Relaxed point defects in TbTh2Al6 (P6/mmm)

Each is one defect in a periodic cell, named by the atoms that it adds and removes. Nearby atoms may have rearranged, and its site needn't be the most stable one. Unless it was free, the lattice is the bulk crystal's, which may come from another functional.

One interstitial H atom (Al12HTb2Th4), relaxed in r2SCAN with the lattice free:
19
Lattice="-3.9386 -6.8541 0 -7.9051 0.0162 0 0 0 -7.3794" pbc="T T T"
Th -7.915 -4.508 -7.319
H -6.645 -2.299 -7.319
Th -4.097 -2.304 -7.319
Tb -7.935 -0.065 -7.319
Al -2.703 -4.598 -5.523
Al -1.385 -2.281 -5.467
Al -5.352 0.009 -5.467
Al -2.687 -0.008 -5.523
Al -5.311 -4.609 -5.442
Al -6.665 -2.263 -5.282
Tb -4.034 -6.821 -3.629
Th -7.991 -4.608 -3.629
Th -3.972 -2.287 -3.629
Al -6.665 -2.263 -1.976
Al -5.311 -4.609 -1.816
Al -1.385 -2.281 -1.791
Al -5.352 0.009 -1.791
Al -2.703 -4.598 -1.735
Al -2.686 -0.008 -1.735
